Relaxed surfaces of TiV3C (Pnma)

Miller indices refer to the conventional cell with roughly a = 7.7 Å, b = 3.1 Å, c = 10.4 Å. A slab's termination, or an adsorbate's site, needn't be the most stable one. Unless it was free, the lattice is the bulk crystal's, which may come from another functional.

A (101) slab (8 C, 8 Ti and 24 V atoms), relaxed in RPBE:
40
Lattice="3.0704 0 0 0 13.0073 0 0 0 26.3417" pbc="T T F"
V 0.768 5.634 7.43
V 0.768 12.563 7.823
Ti 0.768 2.983 8.097
Ti 0.768 8.937 8.289
C 2.303 4.64 8.556
V 2.303 6.883 8.942
V 2.303 11.142 9.118
V 2.303 0.766 9.225
V 0.768 5.145 9.984
C 2.303 8.927 9.984
C 0.768 12.43 10.068
V 2.303 3.298 10.316
V 0.768 7.608 10.848
V 0.768 10.276 10.784
V 0.768 1.455 11.122
C 0.768 3.726 11.805
Ti 2.303 12.369 11.875
Ti 2.303 5.473 12.286
V 2.303 8.933 12.31
V 2.303 2.508 12.822
V 0.768 10.5 13.52
V 0.768 4.074 14.032
Ti 0.768 7.534 14.056
Ti 0.768 0.639 14.467
C 2.303 9.281 14.536
V 2.303 11.552 15.22
V 2.303 5.399 15.493
V 2.303 2.731 15.558
V 0.768 9.71 16.025
C 2.303 0.577 16.274
C 0.768 4.08 16.358
V 2.303 7.862 16.358
V 0.768 12.242 17.117
V 0.768 1.865 17.223
V 0.768 6.124 17.399
C 0.768 8.367 17.785
Ti 2.303 4.07 18.052
Ti 2.303 10.024 18.244
V 2.303 0.444 18.519
V 2.303 7.373 18.912

A (101) slab with C added as an adsorbate (17 C, 16 Ti and 48 V atoms), relaxed in RPBE with the first 56 atoms held:
81
Lattice="6.1408 0 0 0 13.0073 0 0 0 26.3417" pbc="T T F"
V 0.768 5.634 6.18
V 3.838 5.634 6.18
V 0.768 12.563 6.573
V 3.838 12.563 6.573
Ti 0.768 2.983 6.847
Ti 3.838 2.983 6.847
Ti 0.768 8.937 7.039
Ti 3.838 8.937 7.039
C 2.303 4.64 7.306
C 5.373 4.64 7.306
V 2.303 6.883 7.692
V 5.373 6.883 7.692
V 2.303 11.142 7.868
V 5.373 11.142 7.868
V 2.303 0.766 7.975
V 5.373 0.766 7.975
V 0.768 5.145 8.734
V 3.838 5.145 8.734
C 2.303 8.927 8.734
C 5.373 8.927 8.734
C 0.768 12.43 8.818
C 3.838 12.43 8.818
V 2.303 3.298 9.066
V 5.373 3.298 9.066
V 0.768 10.276 9.534
V 3.838 10.276 9.534
V 0.768 7.608 9.598
V 3.838 7.608 9.598
V 0.768 1.455 9.872
V 3.838 1.455 9.872
C 0.768 3.726 10.555
C 3.838 3.726 10.555
Ti 2.303 12.369 10.625
Ti 5.373 12.369 10.625
Ti 2.303 5.473 11.036
Ti 5.373 5.473 11.036
V 2.303 8.933 11.06
V 5.373 8.933 11.06
V 2.303 2.508 11.572
V 5.373 2.508 11.572
V 0.768 10.5 12.27
V 3.838 10.5 12.27
V 0.768 4.074 12.782
V 3.838 4.074 12.782
Ti 0.768 7.534 12.806
Ti 3.838 7.534 12.806
Ti 0.768 0.639 13.217
Ti 3.838 0.639 13.217
C 2.303 9.281 13.286
C 5.373 9.281 13.286
V 2.303 11.552 13.97
V 5.373 11.552 13.97
V 2.303 5.399 14.243
V 5.373 5.399 14.243
V 2.303 2.731 14.308
V 5.373 2.731 14.308
V 0.768 9.709 14.765
V 3.838 9.721 14.788
C 2.312 0.608 15.003
C 5.364 0.608 15.003
C 0.768 4.075 15.111
C 3.838 4.068 15.116
V 2.307 7.896 15.144
V 5.369 7.896 15.144
V 0.768 12.27 15.725
V 3.838 12.268 15.824
V 0.768 1.837 16.014
V 3.838 1.842 16.007
V 0.768 6.143 16.151
V 3.838 6.137 16.155
C 0.768 8.422 16.587
C 3.838 8.395 16.578
Ti 2.296 4.045 16.806
Ti 5.38 4.045 16.806
Ti 2.211 10.185 17.047
Ti 5.465 10.185 17.047
V 2.196 0.188 17.396
V 5.48 0.188 17.396
V 2.32 7.344 17.65
V 5.356 7.344 17.65
C 0.768 11.705 17.72

A (101) slab with C added as an adsorbate (17 C, 16 Ti and 48 V atoms), relaxed in RPBE with the first 56 atoms held:
81
Lattice="6.1408 0 0 0 13.0073 0 0 0 26.3417" pbc="T T F"
V 0.768 5.634 6.18
V 3.838 5.634 6.18
V 0.768 12.563 6.573
V 3.838 12.563 6.573
Ti 0.768 2.983 6.847
Ti 3.838 2.983 6.847
Ti 0.768 8.937 7.039
Ti 3.838 8.937 7.039
C 2.303 4.64 7.306
C 5.373 4.64 7.306
V 2.303 6.883 7.692
V 5.373 6.883 7.692
V 2.303 11.142 7.868
V 5.373 11.142 7.868
V 2.303 0.766 7.975
V 5.373 0.766 7.975
V 0.768 5.145 8.734
V 3.838 5.145 8.734
C 2.303 8.927 8.734
C 5.373 8.927 8.734
C 0.768 12.43 8.818
C 3.838 12.43 8.818
V 2.303 3.298 9.066
V 5.373 3.298 9.066
V 0.768 10.276 9.534
V 3.838 10.276 9.534
V 0.768 7.608 9.598
V 3.838 7.608 9.598
V 0.768 1.455 9.872
V 3.838 1.455 9.872
C 0.768 3.726 10.555
C 3.838 3.726 10.555
Ti 2.303 12.369 10.625
Ti 5.373 12.369 10.625
Ti 2.303 5.473 11.036
Ti 5.373 5.473 11.036
V 2.303 8.933 11.06
V 5.373 8.933 11.06
V 2.303 2.508 11.572
V 5.373 2.508 11.572
V 0.768 10.5 12.27
V 3.838 10.5 12.27
V 0.768 4.074 12.782
V 3.838 4.074 12.782
Ti 0.768 7.534 12.806
Ti 3.838 7.534 12.806
Ti 0.768 0.639 13.217
Ti 3.838 0.639 13.217
C 2.303 9.281 13.286
C 5.373 9.281 13.286
V 2.303 11.552 13.97
V 5.373 11.552 13.97
V 2.303 5.399 14.243
V 5.373 5.399 14.243
V 2.303 2.731 14.308
V 5.373 2.731 14.308
V 0.768 9.718 14.794
V 3.838 9.721 14.765
C 2.303 0.581 15.018
C 5.373 0.581 15.018
C 0.768 4.083 15.109
C 3.838 4.076 15.105
V 2.279 7.888 15.15
V 5.397 7.888 15.15
V 0.768 12.26 15.862
V 3.838 12.25 15.856
V 0.767 1.87 15.967
V 3.838 1.868 15.97
V 0.768 6.125 16.124
V 3.838 6.117 16.121
C 3.838 8.38 16.508
C 0.767 8.369 16.64
Ti 2.303 4.083 16.807
Ti 5.373 4.084 16.807
Ti 2.364 10.051 17.05
Ti 5.312 10.051 17.05
V 2.303 0.446 17.266
V 5.373 0.446 17.266
V 2.36 7.35 17.705
V 5.316 7.351 17.705
C 3.838 8.77 18.008

A (101) slab with O added as an adsorbate (16 C, 1 O, 16 Ti and 48 V atoms), relaxed in RPBE with the first 56 atoms held:
81
Lattice="6.1408 0 0 0 13.0073 0 0 0 26.3417" pbc="T T F"
V 0.768 5.634 6.18
V 3.838 5.634 6.18
V 0.768 12.563 6.573
V 3.838 12.563 6.573
Ti 0.768 2.983 6.847
Ti 3.838 2.983 6.847
Ti 0.768 8.937 7.039
Ti 3.838 8.937 7.039
C 2.303 4.64 7.306
C 5.373 4.64 7.306
V 2.303 6.883 7.692
V 5.373 6.883 7.692
V 2.303 11.142 7.868
V 5.373 11.142 7.868
V 2.303 0.766 7.975
V 5.373 0.766 7.975
V 0.768 5.145 8.734
V 3.838 5.145 8.734
C 2.303 8.927 8.734
C 5.373 8.927 8.734
C 0.768 12.43 8.818
C 3.838 12.43 8.818
V 2.303 3.298 9.066
V 5.373 3.298 9.066
V 0.768 10.276 9.534
V 3.838 10.276 9.534
V 0.768 7.608 9.598
V 3.838 7.608 9.598
V 0.768 1.455 9.872
V 3.838 1.455 9.872
C 0.768 3.726 10.555
C 3.838 3.726 10.555
Ti 2.303 12.369 10.625
Ti 5.373 12.369 10.625
Ti 2.303 5.473 11.036
Ti 5.373 5.473 11.036
V 2.303 8.933 11.06
V 5.373 8.933 11.06
V 2.303 2.508 11.572
V 5.373 2.508 11.572
V 0.768 10.5 12.27
V 3.838 10.5 12.27
V 0.768 4.074 12.782
V 3.838 4.074 12.782
Ti 0.768 7.534 12.806
Ti 3.838 7.534 12.806
Ti 0.768 0.639 13.217
Ti 3.838 0.639 13.217
C 2.303 9.281 13.286
C 5.373 9.281 13.286
V 2.303 11.552 13.97
V 5.373 11.552 13.97
V 2.303 5.399 14.243
V 5.373 5.399 14.243
V 2.303 2.731 14.308
V 5.373 2.731 14.308
V 0.767 9.708 14.76
V 3.838 9.714 14.785
C 2.301 0.6 15.021
C 5.375 0.6 15.021
C 0.768 4.08 15.111
C 3.838 4.077 15.111
V 2.306 7.884 15.133
V 5.369 7.883 15.134
V 0.768 12.256 15.753
V 3.838 12.259 15.825
V 0.768 1.848 16.012
V 3.838 1.854 16.009
V 0.767 6.141 16.152
V 3.838 6.142 16.157
C 0.768 8.417 16.564
C 3.838 8.413 16.564
Ti 2.3 4.064 16.802
Ti 5.376 4.064 16.803
Ti 2.235 10.131 17.015
Ti 5.44 10.13 17.015
V 2.226 0.22 17.316
V 5.451 0.219 17.317
V 2.318 7.396 17.66
V 5.359 7.392 17.66
O 0.767 11.664 17.723

A (101) slab with O added as an adsorbate (16 C, 1 O, 16 Ti and 48 V atoms), relaxed in RPBE with the first 56 atoms held:
81
Lattice="6.1408 0 0 0 13.0073 0 0 0 26.3417" pbc="T T F"
V 0.768 5.634 6.18
V 3.838 5.634 6.18
V 0.768 12.563 6.573
V 3.838 12.563 6.573
Ti 0.768 2.983 6.847
Ti 3.838 2.983 6.847
Ti 0.768 8.937 7.039
Ti 3.838 8.937 7.039
C 2.303 4.64 7.306
C 5.373 4.64 7.306
V 2.303 6.883 7.692
V 5.373 6.883 7.692
V 2.303 11.142 7.868
V 5.373 11.142 7.868
V 2.303 0.766 7.975
V 5.373 0.766 7.975
V 0.768 5.145 8.734
V 3.838 5.145 8.734
C 2.303 8.927 8.734
C 5.373 8.927 8.734
C 0.768 12.43 8.818
C 3.838 12.43 8.818
V 2.303 3.298 9.066
V 5.373 3.298 9.066
V 0.768 10.276 9.534
V 3.838 10.276 9.534
V 0.768 7.608 9.598
V 3.838 7.608 9.598
V 0.768 1.455 9.872
V 3.838 1.455 9.872
C 0.768 3.726 10.555
C 3.838 3.726 10.555
Ti 2.303 12.369 10.625
Ti 5.373 12.369 10.625
Ti 2.303 5.473 11.036
Ti 5.373 5.473 11.036
V 2.303 8.933 11.06
V 5.373 8.933 11.06
V 2.303 2.508 11.572
V 5.373 2.508 11.572
V 0.768 10.5 12.27
V 3.838 10.5 12.27
V 0.768 4.074 12.782
V 3.838 4.074 12.782
Ti 0.768 7.534 12.806
Ti 3.838 7.534 12.806
Ti 0.768 0.639 13.217
Ti 3.838 0.639 13.217
C 2.303 9.281 13.286
C 5.373 9.281 13.286
V 2.303 11.552 13.97
V 5.373 11.552 13.97
V 2.303 5.399 14.243
V 5.373 5.399 14.243
V 2.303 2.731 14.308
V 5.373 2.731 14.308
V 0.768 9.706 14.774
V 3.838 9.709 14.773
C 2.301 0.574 15.018
C 5.375 0.574 15.018
C 0.768 4.107 15.048
C 3.838 4.074 15.117
V 2.306 7.871 15.102
V 5.37 7.871 15.102
V 0.768 12.235 15.859
V 3.838 12.238 15.851
V 0.768 1.838 16.03
V 3.838 1.861 15.96
V 0.768 6.133 16.121
V 3.838 6.146 16.157
C 0.767 8.365 16.533
C 3.838 8.377 16.531
Ti 2.245 4.044 16.845
Ti 5.431 4.044 16.845
Ti 2.303 10.023 16.995
Ti 5.373 10.023 16.995
V 2.34 0.33 17.271
V 5.336 0.33 17.272
O 0.767 3.081 17.658
V 2.314 7.364 17.653
V 5.362 7.366 17.653
